Relaxed structures from a DFT study of a proton bound to O at the 180° domain wall on (100) in tetragonal PbTiO3

They can include metastable forms and reference structures, such as a clean host or a free molecule. Learned potentials proposed many of the starting structures, and made any amorphous part.

The defect with the wall at one place (HO108Pb36Ti36, charge +1), relaxed in r2SCAN+rVV10:
181
Lattice="8.2658 0 0 0 7.8106 0 0.0004 0.0001 35.1343" pbc="T T T"
Pb 4.093 0.185 0.034
Pb 8.226 0.185 0.035
O 2.074 1.876 0
O 6.207 1.874 0
Pb 4.094 4.09 0.034
Pb 8.227 4.091 0.034
O 2.075 5.78 0
O 6.207 5.782 0
O 0.097 1.928 1.914
O 4.23 1.928 1.914
O 0.097 5.833 1.914
O 4.23 5.833 1.914
Ti 1.907 2.009 1.953
Ti 6.04 2.01 1.952
O 2.173 3.886 1.954
O 6.306 3.886 1.953
Ti 1.908 5.915 1.953
Ti 6.04 5.915 1.953
O 2.173 7.791 1.954
O 6.306 7.791 1.954
Pb 3.787 0.029 3.918
Pb 7.919 0.029 3.917
O 2.202 1.931 3.899
O 6.335 1.931 3.899
Pb 3.787 3.935 3.917
Pb 7.92 3.936 3.918
O 2.202 5.836 3.9
O 6.335 5.836 3.9
O 0.105 1.939 5.844
O 4.238 1.94 5.844
O 2.199 3.894 5.848
O 6.332 3.894 5.848
O 0.105 5.845 5.845
O 4.238 5.845 5.844
O 2.2 7.799 5.848
O 6.332 7.799 5.848
Ti 1.876 1.951 5.853
Ti 6.009 1.952 5.853
Ti 1.877 5.857 5.855
Ti 6.009 5.857 5.855
O 2.196 1.939 7.799
O 6.329 1.939 7.799
Pb 3.779 3.899 7.804
Pb 7.914 3.9 7.805
O 2.197 5.844 7.801
O 6.328 5.845 7.801
Pb 3.78 7.805 7.806
Pb 7.913 7.805 7.803
O 0.101 1.938 9.749
O 4.234 1.94 9.748
Ti 6.004 1.943 9.748
Ti 1.871 1.941 9.751
O 2.192 3.892 9.751
O 6.33 3.893 9.751
O 0.101 5.845 9.754
Ti 1.873 5.847 9.755
O 4.233 5.844 9.757
Ti 6.005 5.846 9.755
O 2.194 7.797 9.751
O 6.328 7.797 9.752
O 2.189 1.935 11.703
O 6.326 1.939 11.701
Pb 3.776 3.905 11.688
Pb 7.916 3.91 11.693
O 2.194 5.843 11.704
O 6.336 5.841 11.703
Pb 3.775 7.788 11.695
Pb 7.912 7.787 11.675
Ti 1.876 1.942 13.642
Ti 6.003 1.956 13.632
O 4.234 5.838 13.64
O 6.325 7.798 13.65
O 0.099 1.922 13.666
O 4.229 1.944 13.658
O 2.197 3.882 13.653
O 6.327 3.888 13.651
O 0.111 5.847 13.67
Ti 1.885 5.841 13.675
Ti 5.999 5.838 13.669
O 2.199 7.797 13.659
Pb 7.899 0.06 15.46
Pb 3.787 0.021 15.581
O 2.204 1.931 15.608
O 6.332 1.932 15.597
Pb 3.801 3.824 15.57
Pb 7.897 3.9 15.615
O 2.234 5.832 15.606
O 6.304 5.829 15.611
O 0.096 1.93 17.568
Ti 1.857 1.897 17.579
O 4.258 1.913 17.569
Ti 6.032 1.91 17.582
O 2.174 3.893 17.552
O 6.331 3.894 17.553
O 0.135 5.822 17.574
Ti 2.141 5.791 17.586
O 4.173 5.837 17.565
Ti 5.971 5.842 17.584
O 2.168 7.772 17.56
O 6.354 7.756 17.554
H 0.006 6.776 17.667
O 2.186 1.928 19.515
O 6.311 1.928 19.528
O 2.222 5.814 19.512
O 6.274 5.81 19.509
Pb 3.788 0.059 19.594
Pb 3.799 3.851 19.608
Pb 7.895 3.943 19.555
Pb 7.917 0.132 19.767
O 2.114 7.785 21.436
O 0.055 1.901 21.476
O 4.175 1.935 21.481
Ti 1.888 2 21.525
Ti 5.993 2.011 21.534
O 2.117 3.873 21.463
O 6.249 3.882 21.461
O 0.068 5.829 21.467
O 4.185 5.819 21.505
Ti 1.886 5.9 21.492
Ti 5.99 5.888 21.49
O 6.237 7.79 21.455
O 1.972 1.88 23.433
O 6.095 1.897 23.436
O 1.968 5.799 23.429
O 6.116 5.787 23.43
Pb 0.078 0.137 23.543
Pb 4.2 0.131 23.527
Pb 0.043 4.08 23.479
Pb 4.175 4.064 23.514
O 3.978 1.927 25.345
O 8.112 1.933 25.341
O 3.979 5.847 25.332
O 8.116 5.837 25.34
Ti 2.176 2.004 25.404
Ti 6.31 2.003 25.403
O 1.903 3.891 25.37
O 6.025 3.891 25.38
Ti 2.171 5.902 25.397
Ti 6.309 5.902 25.392
O 1.887 7.794 25.372
O 6.027 7.795 25.365
O 1.882 1.935 27.328
O 6.017 1.931 27.329
O 1.885 5.839 27.326
O 6.016 5.843 27.326
Pb 0.299 0.028 27.392
Pb 4.434 0.026 27.387
Pb 0.299 3.934 27.386
Pb 4.434 3.935 27.388
O 3.988 1.94 29.276
O 8.121 1.939 29.277
Ti 2.215 1.961 29.308
Ti 6.347 1.96 29.308
O 1.893 3.896 29.269
O 6.026 3.896 29.267
O 3.988 5.844 29.277
O 8.121 5.844 29.274
Ti 2.215 5.865 29.306
Ti 6.347 5.866 29.305
O 1.893 7.801 29.269
O 6.026 7.801 29.271
O 1.905 1.929 31.228
O 6.037 1.93 31.228
O 1.905 5.834 31.227
O 6.038 5.833 31.227
Pb 0.315 0.035 31.277
Pb 4.448 0.034 31.276
Pb 0.315 3.94 31.276
Pb 4.448 3.941 31.276
O 4.022 1.923 33.206
O 8.155 1.923 33.205
Ti 2.209 2.006 33.209
Ti 6.342 2.006 33.208
O 1.954 3.883 33.162
O 6.087 3.883 33.163
O 4.022 5.828 33.205
O 8.155 5.828 33.205
Ti 2.209 5.911 33.208
Ti 6.342 5.911 33.208
O 1.954 7.788 33.162
O 6.087 7.788 33.161
